Relaxed structures from a DFT study of an O vacancy holding one H in amorphous In-Ga-Zn oxide (In:Ga:Zn = 3:2:1)

They can include metastable forms and reference structures, such as a clean host or a free molecule. Learned potentials proposed many of the starting structures, and made any amorphous part.

A periodic cell (Ga24HIn36O101Zn12, charge +1), relaxed in r2SCAN:
174
Lattice="13.0278 0 0 0 13.0278 0 0 0 13.0278" pbc="T T T"
Zn 0.804 8.796 0.074
Ga 2.723 5.683 0.177
O 7.568 5.969 0.194
In 3.508 0.956 0.302
O 8.912 0.966 0.278
O 7.045 2.86 0.311
O 8.474 10.127 0.253
In 6.293 10.902 0.314
O 4.434 6.12 0.735
O 9.773 7.905 0.683
In 12.756 5.114 0.86
Ga 10.309 9.758 0.87
O 10.874 11.507 0.992
O 3.985 2.947 1.056
O 5.827 12.778 1.196
In 10.488 2.293 1.328
In 7.672 8.123 1.321
Ga 2.741 11.14 1.274
O 1.764 4.778 1.395
O 1.254 10.059 1.435
O 0.355 12.748 1.534
Zn 7.601 4.393 1.553
In 7.42 1.144 1.775
O 11.741 3.779 1.947
H 3.852 8.407 1.913
O 3.046 0.036 2.142
O 9.28 5.5 2.182
O 1.196 2.208 2.344
Ga 2.602 3.342 2.281
O 6.496 10.043 2.297
In 12.566 11.024 2.319
O 12.386 6.593 2.36
O 8.688 2.792 2.47
Ga 4.962 5.911 2.507
O 11.166 9.425 2.612
In 10.434 7.268 2.669
O 6.084 4.506 2.779
O 6.054 7.398 2.79
O 3.817 10.753 2.849
Ga 1.317 0.45 2.922
Ga 4.929 9.169 2.863
O 11.24 1.3 2.99
O 8.623 8.294 3.237
In 4.925 12.686 3.16
O 8.409 12.805 3.186
O 6.153 1.399 3.507
In 12.599 2.878 3.634
Ga 10.124 0.133 3.836
O 3.644 5.756 3.761
Zn 7.589 11.101 3.845
O 3.396 2.918 3.941
In 9.225 4.244 3.892
O 1.067 11.688 3.884
O 11.338 11.77 4.133
O 0.839 4.488 4.265
In 12.938 6.387 4.345
In 5.503 3.221 4.353
In 7.219 7.462 4.543
O 1.287 7.976 4.548
Zn 2.801 11.166 4.489
O 0.572 1.127 4.648
Zn 3.069 7.346 4.588
O 4.492 8.646 4.598
O 11.122 4.143 4.667
O 11.076 7.589 4.807
In 10.697 9.736 4.781
O 5.878 11.58 4.834
Zn 7.78 1.285 4.887
O 3.653 12.966 4.935
O 7.551 3.551 5.12
O 8.653 6.012 5.227
O 8.927 10.732 5.208
In 2.631 4.424 5.257
O 9.627 1.052 5.359
In 12.825 12.271 5.535
In 2.22 1.232 5.936
O 6.986 8.925 6.075
O 12.439 10.257 6.128
O 4.572 3.981 6.195
In 1.172 9.177 6.172
In 5.041 9.841 6.155
Ga 5.186 12.949 6.165
O 6.425 1.231 6.262
O 6.271 6.328 6.297
O 2.858 10.395 6.341
Ga 11.579 4.4 6.416
Ga 7.536 4.952 6.366
O 12.691 5.896 6.471
O 2.6 6.186 6.503
In 10.041 6.993 6.607
Zn 10.588 1.478 6.948
O 12.14 2.749 6.958
O 1.933 3.048 7.029
Zn 4.494 5.975 7.088
O 10.176 9.051 7.107
O 1.116 12.773 7.094
In 8.411 10.312 7.182
O 3.818 0.851 7.327
O 10.137 5.035 7.344
O 5.1 11.498 7.43
Ga 1.11 6.313 7.679
Ga 6.746 7.838 7.653
Zn 7.234 2.003 7.815
O 4.857 7.962 7.784
In 3.939 2.969 7.947
O 0.574 8.158 7.851
O 7.469 4.147 7.994
O 8.385 7.044 8.034
Zn 11.815 9.491 7.997
In 3.067 11.949 8.022
O 11.244 12.984 8.057
O 9.111 1.884 8.21
Ga 0.358 3.128 8.265
O 7.91 11.989 8.385
O 7.121 9.408 8.669
O 0.762 4.886 8.89
O 4.42 4.987 8.882
O 5.712 2.304 9.066
In 9.373 3.909 9.06
In 0.012 12.745 9.096
O 2.494 7.12 9.317
In 9.493 13 9.266
Ga 4.049 8.241 9.415
O 12.388 10.604 9.371
In 6.095 11.141 9.377
O 11.368 3.727 9.542
O 1.883 12.059 9.639
O 0.29 1.889 9.681
O 4.059 10.012 9.659
O 3.15 2.365 9.799
In 6.322 4.336 9.791
Ga 8.6 7.082 9.88
Zn 0.954 8.305 9.871
O 12.256 7.498 10.122
O 4.583 12.514 10.059
Ga 4.617 1.291 10.201
Ga 3.462 5.775 10.262
O 6.921 6.417 10.262
In 12.105 5.482 10.43
O 9.728 5.747 10.495
O 7.965 3.297 10.564
O 9.243 8.531 10.822
O 9.872 1.246 10.903
O 9.72 11.485 10.864
O 4.448 7.249 11.009
In 1.66 3.034 11.055
In 3.028 11.129 11.117
In 11.574 2.514 11.207
Ga 12.675 10.523 11.171
O 1.341 9.65 11.263
O 6.836 10.871 11.315
Ga 8.542 10.152 11.37
O 12.635 12.348 11.469
O 2.62 4.857 11.553
Zn 11.014 7.958 11.594
O 5.401 4.704 11.67
O 12.982 4.041 11.822
O 4.928 1.649 11.966
Ga 8.526 2.378 12.03
Ga 6.2 6.467 11.993
In 10.437 12.72 12.41
O 1.692 1.665 12.545
O 11.57 6.196 12.503
O 11.908 9.44 12.522
O 9.943 3.511 12.6
Ga 0.473 0.324 12.847
Ga 5.32 3.274 12.816
In 9.583 5.612 12.794
O 6.178 8.207 12.846
O 2.371 12.225 12.755
O 11.823 1.316 12.897
O 2.114 7.406 12.918
In 4.063 8.246 12.995
O 4.12 10.357 13.008

A periodic cell (Ga24HIn36O101Zn12, charge +1), relaxed in HSE06:
174
Lattice="13.0278 0 0 0 13.0278 0 0 0 13.0278" pbc="T T T"
Zn 0.831 8.814 0.052
Ga 2.725 5.693 0.165
O 7.588 5.94 0.2
In 3.446 0.992 0.286
O 8.921 0.975 0.306
O 7.039 2.838 0.318
O 8.486 10.131 0.256
In 6.301 10.915 0.315
O 4.429 6.121 0.741
O 9.767 7.909 0.698
In 12.742 5.121 0.871
Ga 10.323 9.749 0.867
O 3.954 2.962 1.028
O 10.897 11.494 0.972
Ga 2.764 11.139 1.242
O 5.896 12.759 1.232
In 10.48 2.302 1.341
In 7.676 8.146 1.332
O 1.75 4.798 1.377
O 1.265 10.079 1.415
O 0.368 12.751 1.522
Zn 7.606 4.389 1.565
In 7.438 1.144 1.799
O 11.757 3.764 1.938
H 3.859 8.407 1.905
O 3.061 0.062 2.124
O 9.279 5.496 2.223
O 1.202 2.218 2.338
Ga 2.592 3.367 2.27
O 6.508 10.025 2.274
In 12.577 11.029 2.301
O 12.363 6.578 2.381
O 8.688 2.795 2.485
Ga 4.96 5.925 2.51
O 11.178 9.437 2.615
In 10.423 7.263 2.671
O 6.071 4.513 2.773
O 6.045 7.405 2.825
O 3.835 10.78 2.81
Ga 1.332 0.459 2.903
Ga 4.937 9.186 2.852
O 11.243 1.314 2.996
In 4.925 12.707 3.146
O 8.62 8.28 3.232
O 8.425 12.829 3.231
O 6.144 1.409 3.511
In 12.606 2.882 3.628
O 3.636 5.77 3.755
Ga 10.147 0.154 3.865
O 3.402 2.956 3.916
In 9.222 4.242 3.909
Zn 7.602 11.123 3.873
O 1.081 11.682 3.854
O 11.35 11.778 4.14
In 5.498 3.232 4.333
O 0.835 4.489 4.269
In 12.927 6.385 4.349
Zn 3.055 7.366 4.546
In 7.239 7.453 4.54
Zn 2.82 11.161 4.462
O 0.6 1.118 4.629
O 1.266 7.966 4.571
O 4.427 8.716 4.579
O 11.11 4.115 4.677
O 11.052 7.595 4.814
In 10.713 9.736 4.774
O 5.87 11.582 4.818
Zn 7.79 1.284 4.9
O 3.657 12.972 4.924
O 7.534 3.56 5.117
In 2.634 4.431 5.243
O 8.939 10.696 5.227
O 8.642 6.009 5.251
O 9.646 1.062 5.383
In 12.868 12.248 5.497
In 2.221 1.225 5.931
O 6.964 8.915 6.05
In 5.042 9.846 6.146
O 12.45 10.25 6.115
O 4.563 3.959 6.187
In 1.177 9.169 6.183
Ga 5.186 12.942 6.152
O 6.451 1.187 6.282
O 6.255 6.324 6.294
O 2.839 10.404 6.333
Ga 11.567 4.403 6.419
Ga 7.508 4.948 6.369
O 12.682 5.892 6.449
O 2.59 6.162 6.507
In 10.022 6.998 6.614
Zn 10.591 1.475 6.988
O 12.132 2.764 6.975
O 1.943 3.031 7.015
Zn 4.478 5.971 7.101
O 10.176 9.04 7.133
O 1.101 12.781 7.076
In 8.422 10.296 7.195
O 3.814 0.848 7.311
O 10.152 5.059 7.368
O 5.084 11.49 7.418
Ga 6.732 7.838 7.63
Ga 1.09 6.298 7.656
Zn 7.226 1.997 7.83
O 4.853 7.954 7.79
O 0.584 8.143 7.847
In 3.939 2.964 7.944
O 7.469 4.152 7.999
O 8.366 7.058 8.039
Zn 11.824 9.499 7.992
In 3.059 11.957 7.987
O 11.238 13.004 8.125
O 9.099 1.882 8.238
Ga 0.385 3.116 8.241
O 7.933 11.958 8.413
O 7.096 9.416 8.632
O 0.739 4.878 8.865
O 4.424 4.975 8.89
O 5.7 2.309 9.074
In 9.359 3.91 9.062
In 0.016 12.746 9.104
O 2.517 7.126 9.331
In 9.486 13.004 9.293
Ga 4.069 8.236 9.43
O 12.382 10.611 9.371
In 6.094 11.135 9.379
O 11.326 3.727 9.581
O 1.89 12.039 9.601
O 0.293 1.901 9.667
O 4.09 10 9.691
O 3.144 2.366 9.793
In 6.322 4.333 9.798
Ga 8.587 7.09 9.881
Zn 0.969 8.28 9.877
O 4.592 12.516 10.043
O 12.28 7.465 10.139
Ga 4.607 1.289 10.202
Ga 3.473 5.777 10.265
O 6.93 6.396 10.282
In 12.097 5.465 10.433
O 9.725 5.772 10.506
O 7.964 3.309 10.575
O 9.238 8.542 10.813
O 9.846 1.25 10.928
O 9.71 11.502 10.89
In 1.647 3.042 11.037
O 4.468 7.236 11.014
In 3.033 11.137 11.094
In 11.553 2.517 11.22
O 1.342 9.664 11.247
Ga 12.675 10.526 11.164
O 6.837 10.859 11.32
Ga 8.546 10.156 11.381
O 2.617 4.858 11.545
O 12.642 12.348 11.46
Zn 11.018 7.949 11.579
O 5.409 4.685 11.68
O 12.975 4.035 11.809
O 4.898 1.634 11.973
Ga 8.521 2.382 12.043
Ga 6.216 6.437 12.01
In 10.411 12.726 12.43
O 1.651 1.658 12.507
O 11.557 6.178 12.516
O 11.911 9.432 12.504
O 9.931 3.512 12.619
O 2.412 12.227 12.737
Ga 0.434 0.331 12.84
Ga 5.321 3.252 12.818
In 9.577 5.606 12.767
O 11.795 1.311 12.893
O 2.145 7.422 12.908
O 6.198 8.167 12.861
In 4.094 8.241 12.989
O 4.14 10.343 12.995

A periodic cell (Ga24In36O102Zn12), relaxed in r2SCAN:
174
Lattice="13.0278 0 0 0 13.0278 0 0 0 13.0278" pbc="T T T"
O 7.565 5.733 0.035
In 6.156 11.071 0.147
O 6.974 2.843 0.214
Ga 2.734 5.545 0.177
O 8.49 10.239 0.175
In 3.624 0.874 0.279
O 8.922 1.022 0.256
O 9.71 7.971 0.57
In 12.806 5.069 0.734
O 4.399 6.09 0.742
Ga 10.317 9.904 0.748
O 3.958 3.054 0.86
O 10.837 11.673 1.032
Ga 2.7 10.706 1.062
O 5.736 12.939 1.07
In 10.494 2.407 1.25
Zn 0.768 8.092 1.284
In 7.636 8.422 1.285
O 1.753 4.739 1.432
O 1.056 9.941 1.395
Zn 7.453 4.383 1.457
O 0.484 12.78 1.494
In 7.417 1.196 1.726
O 11.676 3.951 1.933
O 3.433 8.553 1.893
O 6.375 10.094 1.965
O 9.355 5.645 2.083
Ga 2.636 3.161 2.169
O 12.61 6.812 2.158
O 3.155 0.797 2.312
O 1.045 2.301 2.304
O 8.643 2.928 2.333
In 12.547 11.15 2.26
Ga 4.916 6.073 2.545
In 10.442 7.406 2.52
O 11.173 9.495 2.482
O 3.789 11.1 2.535
O 6.123 4.734 2.843
Ga 4.866 9.434 2.763
Ga 1.38 0.535 2.901
O 11.236 1.399 2.891
O 5.898 7.632 2.894
O 8.603 8.413 3.146
In 4.866 12.899 3.119
O 8.428 12.891 3.174
O 6.178 1.569 3.435
In 12.564 2.953 3.606
Zn 2.842 7.782 3.685
Ga 10.15 0.255 3.76
In 9.157 4.389 3.754
O 3.598 6.045 3.812
O 1.146 11.728 3.804
O 3.411 3.166 3.855
O 11.33 11.867 4.039
In 5.514 3.362 4.347
Zn 7.726 11.462 4.314
O 0.68 4.597 4.397
In 12.811 6.452 4.384
O 1.139 8.029 4.444
O 4.036 9.264 4.439
Zn 2.866 11.069 4.4
In 7.268 7.534 4.482
O 0.577 1.16 4.614
O 10.991 4.044 4.575
O 11.035 7.683 4.61
In 10.782 9.815 4.659
O 5.896 11.769 4.674
Zn 7.79 1.498 4.878
O 3.587 12.916 4.951
O 7.599 3.626 5.082
In 2.594 4.634 5.147
O 8.717 6.135 5.111
O 9.617 1.071 5.326
O 9.024 10.602 5.405
In 12.889 12.251 5.444
O 12.446 10.272 5.903
In 2.174 1.221 5.966
O 6.818 8.928 6.01
O 4.502 4.019 6.139
Ga 5.158 12.928 6.105
O 6.374 1.254 6.184
In 1.094 9.132 6.167
Ga 11.342 4.318 6.332
O 6.341 6.275 6.305
In 4.83 9.659 6.293
Ga 7.804 5.001 6.41
O 12.127 5.987 6.45
In 10.202 6.986 6.549
O 2.736 10.372 6.483
O 2.539 6.115 6.659
Zn 10.556 1.422 6.942
O 12.056 2.754 6.92
O 1.866 3.041 7.018
Zn 4.5 5.931 6.983
O 9.737 4.808 7.13
O 1.052 12.777 7.093
O 3.803 0.838 7.321
O 5.085 11.462 7.336
O 10.389 8.89 7.424
In 8.616 10.085 7.388
Ga 6.714 7.753 7.554
Zn 7.151 2.004 7.747
O 4.767 7.917 7.74
O 0.526 8.036 7.763
In 3.878 2.99 7.877
O 7.369 4.076 7.94
O 8.419 7.028 7.902
Ga 1.312 6.393 7.997
In 3.018 11.924 7.995
O 11.197 13.006 8.106
O 9.019 1.812 8.173
Ga 0.303 3.142 8.199
O 7.941 11.829 8.378
Zn 11.997 8.941 8.6
O 7.083 9.265 8.65
O 4.407 4.981 8.827
O 0.631 4.899 8.878
O 5.651 2.287 9
In 9.291 3.829 9.016
In 12.984 12.65 9.09
In 6.069 11.073 9.268
In 9.429 12.991 9.252
O 11.292 3.751 9.449
Ga 3.942 8.217 9.385
O 2.428 7.036 9.509
O 4.003 9.998 9.524
O 12.367 10.586 9.472
O 0.227 1.915 9.647
O 3.11 2.37 9.728
In 6.295 4.31 9.691
O 1.89 12.181 9.653
Ga 8.611 7.116 9.756
O 4.589 12.467 10
Ga 4.55 1.249 10.09
O 6.945 6.398 10.142
O 12.397 7.565 10.216
Ga 3.632 5.667 10.345
In 12.004 5.504 10.37
O 9.764 5.812 10.389
O 7.912 3.302 10.536
O 9.228 8.576 10.703
O 9.846 1.29 10.866
O 9.645 11.573 10.853
In 1.632 2.984 11.005
O 4.462 7.266 10.969
Zn 1.174 7.857 10.988
In 11.565 2.514 11.096
In 3.015 11.129 11.059
O 6.799 10.841 11.22
Ga 8.535 10.182 11.314
Ga 12.779 10.497 11.264
O 1.436 9.719 11.387
O 2.603 4.793 11.532
O 5.309 4.755 11.529
O 12.657 12.357 11.515
Zn 10.956 7.999 11.62
O 4.913 1.634 11.835
O 12.959 4.047 11.753
Ga 6.314 6.443 11.892
Ga 8.516 2.41 11.998
O 11.642 9.598 12.42
In 10.46 12.771 12.369
O 1.781 1.601 12.481
O 9.945 3.555 12.516
O 11.571 6.218 12.46
Ga 5.283 3.268 12.643
Ga 0.465 0.393 12.834
In 9.599 5.651 12.838
O 1.896 7.229 12.82
O 6.23 8.074 12.804
O 4.132 10.198 12.773
O 11.841 1.4 12.851
O 2.515 12.144 12.867
In 4.084 8.115 12.963

A periodic cell (Ga24HIn36O101Zn12, charge -1), relaxed in r2SCAN:
174
Lattice="13.0278 0 0 0 13.0278 0 0 0 13.0278" pbc="T T T"
Ga 2.657 5.846 0.11
O 8.915 1.026 0.173
In 6.078 10.993 0.197
In 3.659 0.779 0.367
O 6.925 2.73 0.371
O 8.602 10.106 0.38
In 9.88 5.482 0.462
O 4.276 6.442 0.719
In 12.935 5.476 0.798
O 3.905 2.905 0.926
O 9.716 7.803 0.953
Ga 10.419 9.765 0.96
O 10.951 11.576 1.123
In 10.493 2.353 1.24
O 5.76 12.865 1.226
Ga 2.606 10.591 1.263
O 1.878 4.873 1.448
O 0.946 9.914 1.538
O 11.586 4.107 1.647
In 7.733 8.453 1.556
Zn 7.475 4.316 1.669
O 0.599 12.682 1.711
In 7.43 1.105 1.764
H 4.022 8.52 1.888
Ga 2.63 3.365 2.176
O 1.039 2.432 2.256
O 3.145 0.572 2.386
O 8.688 2.832 2.413
O 9.117 5.576 2.479
Ga 4.869 6.075 2.467
O 12.278 6.658 2.468
O 6.544 10.141 2.48
O 5.848 4.526 2.615
In 12.562 11.081 2.563
O 6.152 7.398 2.783
O 11.11 9.493 2.761
O 3.687 10.849 2.808
Ga 1.399 0.766 2.928
O 11.306 1.497 2.933
In 10.342 7.331 2.939
Ga 4.932 9.3 2.902
In 4.877 12.776 3.215
O 8.432 12.878 3.219
In 12.508 3.226 3.402
O 6.152 1.482 3.524
O 8.623 8.496 3.542
Ga 10.149 0.346 3.794
O 3.32 3.028 3.867
O 3.698 5.848 3.85
In 9.131 4.153 4.032
Zn 7.581 11.14 3.956
O 11.274 11.971 4.207
In 5.39 3.318 4.279
O 0.737 4.616 4.35
In 12.952 6.576 4.411
O 0.872 11.102 4.384
Zn 2.743 11.309 4.537
O 0.698 0.954 4.64
O 11.091 4.268 4.585
In 7.126 7.499 4.626
O 1.341 8.051 4.621
O 4.567 8.672 4.606
Zn 3.099 7.402 4.726
In 10.57 9.828 4.834
O 5.82 11.636 4.827
Zn 7.685 1.288 4.863
O 11.056 7.681 4.942
O 3.64 13.002 5.028
O 7.378 3.637 5.109
O 9.584 1.475 5.165
In 2.56 4.415 5.265
O 8.576 6.05 5.284
O 8.891 10.887 5.377
In 12.644 12.333 5.78
In 1.042 9.501 6.017
In 2.174 1.134 6.112
O 4.512 3.954 6.185
O 6.943 8.952 6.17
In 4.986 9.861 6.208
Ga 5.17 12.93 6.25
O 6.511 1.105 6.349
Ga 11.659 4.471 6.32
O 6.165 6.349 6.333
O 12.153 10.3 6.259
Ga 7.457 5.008 6.409
O 2.913 10.439 6.432
O 12.631 6.031 6.501
O 2.564 6.177 6.504
In 10.003 6.958 6.678
Zn 10.594 1.673 6.772
O 12.207 2.814 6.843
O 1.915 3.028 7.042
Zn 4.423 5.949 7.098
O 10.116 4.933 7.2
O 1.164 12.653 7.207
O 10.093 8.94 7.326
In 8.41 10.195 7.276
O 3.838 0.8 7.443
O 5.252 11.47 7.491
O 11.437 0.056 7.628
Ga 1.088 6.433 7.677
Ga 6.638 7.86 7.727
Zn 7.263 1.992 7.846
O 4.754 8.017 7.775
O 0.595 8.326 7.76
In 3.888 2.966 7.96
O 7.473 4.094 7.973
O 8.245 6.985 8.004
O 9.181 1.858 8.142
Zn 11.812 9.454 8.058
In 3.217 11.843 8.279
Ga 0.206 3.179 8.351
O 8.166 11.916 8.451
O 0.68 4.951 8.832
O 7.057 9.392 8.782
O 4.415 4.99 8.888
O 5.696 2.31 9.032
In 9.421 3.875 8.99
In 9.791 12.981 9.018
In 0.092 12.784 9.111
O 2.354 7.068 9.272
Ga 3.83 8.307 9.336
O 12.149 10.864 9.307
O 11.453 3.593 9.43
In 6.33 11.272 9.428
O 3.63 10.056 9.619
O 0.345 1.849 9.681
O 3.18 2.37 9.845
In 6.32 4.263 9.767
Ga 8.642 6.979 9.823
Zn 0.788 8.271 9.802
O 1.947 12.251 9.835
O 4.732 12.49 9.95
O 12.081 7.487 9.969
O 9.849 5.647 10.08
Ga 4.626 1.242 10.162
Ga 3.452 5.812 10.25
O 6.998 6.258 10.276
In 12.052 5.445 10.357
O 7.973 3.105 10.479
O 10.343 0.893 10.714
O 4.364 7.364 10.871
O 9.179 8.381 10.883
O 0.798 9.615 11.145
O 10.142 11.118 11.106
In 11.627 2.47 11.196
In 1.73 2.942 11.178
Ga 12.107 10.558 11.158
In 2.508 10.855 11.244
O 7.177 11.088 11.312
Ga 8.674 10.044 11.511
O 2.743 4.821 11.574
Zn 10.956 7.852 11.579
O 0.005 3.996 11.737
O 5.474 4.665 11.712
O 12.728 12.241 11.686
O 4.948 1.572 11.922
Ga 6.665 6.107 12.082
Ga 8.367 2.616 12.162
O 11.461 6.142 12.397
O 1.789 1.379 12.526
O 10.005 3.446 12.479
In 10.454 12.706 12.474
O 11.685 9.338 12.605
Ga 5.249 3.201 12.771
O 1.175 6.883 12.835
In 4.688 8.41 12.752
O 2.874 9.347 12.838
O 6.65 7.747 12.882
Ga 0.397 0.301 13.023
O 11.86 1.331 12.987
O 7.914 5.2 13.024
Zn 0.739 8.736 13.025
O 2.933 11.903 13.007

A periodic cell (Ga24HIn36O101Zn12, charge -1), relaxed in HSE06:
174
Lattice="13.0278 0 0 0 13.0278 0 0 0 13.0278" pbc="T T T"
Ga 0.387 0.303 0.006
O 7.929 5.175 0.011
Ga 2.644 5.832 0.1
O 8.92 1.025 0.178
In 6.064 10.985 0.188
In 3.627 0.784 0.351
O 6.916 2.703 0.358
O 8.612 10.088 0.393
In 9.88 5.468 0.496
O 4.246 6.446 0.726
In 12.929 5.517 0.844
O 3.896 2.899 0.909
O 9.716 7.795 0.971
Ga 10.425 9.762 0.969
O 10.957 11.569 1.133
Ga 2.629 10.591 1.244
O 5.782 12.849 1.224
In 10.486 2.353 1.251
O 1.859 4.851 1.423
O 0.967 9.931 1.532
O 11.593 4.109 1.637
In 7.73 8.454 1.558
Zn 7.461 4.288 1.669
O 0.594 12.691 1.719
In 7.436 1.089 1.756
H 4.029 8.532 1.876
Ga 2.63 3.364 2.165
O 1.044 2.433 2.282
O 3.149 0.573 2.369
O 8.683 2.832 2.41
O 9.137 5.569 2.499
Ga 4.857 6.09 2.469
O 12.263 6.661 2.502
O 6.557 10.13 2.482
O 5.844 4.545 2.614
In 12.578 11.074 2.557
O 6.131 7.41 2.817
O 11.118 9.499 2.773
O 3.698 10.863 2.785
Ga 1.407 0.765 2.929
O 11.298 1.525 2.944
Ga 4.941 9.312 2.903
In 10.334 7.339 2.952
In 4.876 12.787 3.201
O 8.444 12.888 3.22
In 12.51 3.253 3.386
O 6.153 1.487 3.504
O 8.614 8.474 3.525
Ga 10.164 0.349 3.797
O 3.343 3.055 3.841
O 3.674 5.861 3.834
Zn 7.585 11.139 3.95
In 9.13 4.148 4.03
O 11.292 11.977 4.207
In 5.397 3.32 4.257
O 0.736 4.633 4.331
In 12.96 6.591 4.423
O 0.882 11.078 4.384
Zn 2.756 11.293 4.531
O 0.723 0.915 4.642
O 11.077 4.223 4.601
In 7.144 7.499 4.626
O 1.33 8.061 4.649
O 4.509 8.731 4.602
Zn 3.09 7.409 4.715
Zn 7.684 1.25 4.843
In 10.602 9.832 4.839
O 5.825 11.654 4.805
O 11.037 7.683 4.954
O 3.646 12.998 5.016
O 7.38 3.646 5.09
O 9.581 1.45 5.17
In 2.564 4.404 5.253
O 8.568 6.047 5.304
O 8.905 10.85 5.363
In 12.675 12.323 5.755
In 1.056 9.503 6.043
In 2.189 1.117 6.111
O 4.569 3.971 6.166
O 6.936 8.955 6.152
In 4.982 9.853 6.22
Ga 5.175 12.919 6.236
O 6.524 1.085 6.343
Ga 11.672 4.493 6.311
O 6.165 6.373 6.33
O 12.17 10.305 6.258
Ga 7.413 5.004 6.387
O 12.66 6.031 6.477
O 2.567 6.163 6.503
O 2.913 10.446 6.452
In 9.974 6.972 6.685
Zn 10.599 1.681 6.759
O 12.203 2.842 6.87
O 2.011 3.029 6.917
Zn 4.426 5.938 7.091
O 10.164 4.977 7.231
O 1.155 12.656 7.195
O 10.093 8.945 7.334
In 8.422 10.202 7.264
O 3.852 0.776 7.438
O 5.27 11.46 7.477
O 11.437 0.069 7.633
Ga 1.09 6.42 7.67
Ga 6.641 7.88 7.716
Zn 7.256 2.015 7.823
O 4.763 8.03 7.785
O 0.589 8.317 7.768
In 3.896 2.966 7.921
O 7.47 4.117 7.965
O 8.238 7.012 8.026
O 9.181 1.893 8.134
Zn 11.81 9.483 8.057
In 3.249 11.839 8.289
Ga 0.034 3.199 8.455
O 8.213 11.915 8.455
O 7.063 9.425 8.747
O 0.629 4.944 8.823
O 4.424 4.986 8.889
In 9.796 0.01 9.001
O 5.688 2.329 9.021
In 9.4 3.906 8.98
In 0.104 12.773 9.083
O 2.356 7.058 9.267
Ga 3.824 8.309 9.335
O 12.154 10.876 9.324
In 6.378 11.299 9.417
O 11.405 3.583 9.475
O 3.593 10.05 9.617
O 0.31 1.828 9.69
O 3.164 2.367 9.805
In 6.318 4.266 9.767
Ga 8.638 6.982 9.838
Zn 0.778 8.256 9.806
O 1.954 12.249 9.818
O 4.773 12.5 9.915
O 12.085 7.465 10.017
Ga 4.614 1.248 10.133
O 9.845 5.65 10.083
Ga 3.461 5.813 10.243
O 7.01 6.24 10.301
In 12.032 5.443 10.394
O 7.973 3.118 10.481
O 10.338 0.88 10.726
O 4.358 7.369 10.866
O 9.171 8.377 10.902
O 0.792 9.614 11.145
In 11.609 2.455 11.234
In 1.73 2.931 11.154
Ga 12.105 10.563 11.175
In 2.484 10.853 11.234
O 10.155 11.102 11.153
O 7.179 11.071 11.311
Ga 8.681 10.042 11.531
O 2.736 4.823 11.556
Zn 10.948 7.842 11.614
O 0.003 3.969 11.689
O 5.485 4.648 11.719
O 12.73 12.231 11.716
O 4.904 1.566 11.901
Ga 6.68 6.08 12.1
Ga 8.367 2.619 12.162
O 11.452 6.118 12.431
O 1.767 1.389 12.521
O 10.003 3.434 12.495
In 10.453 12.699 12.489
O 11.691 9.33 12.62
Ga 5.244 3.177 12.759
In 4.688 8.396 12.755
O 2.889 9.354 12.822
O 1.169 6.884 12.864
O 6.634 7.705 12.922
O 11.843 1.32 13.005
Zn 0.748 8.747 13.024
O 2.937 11.904 12.983
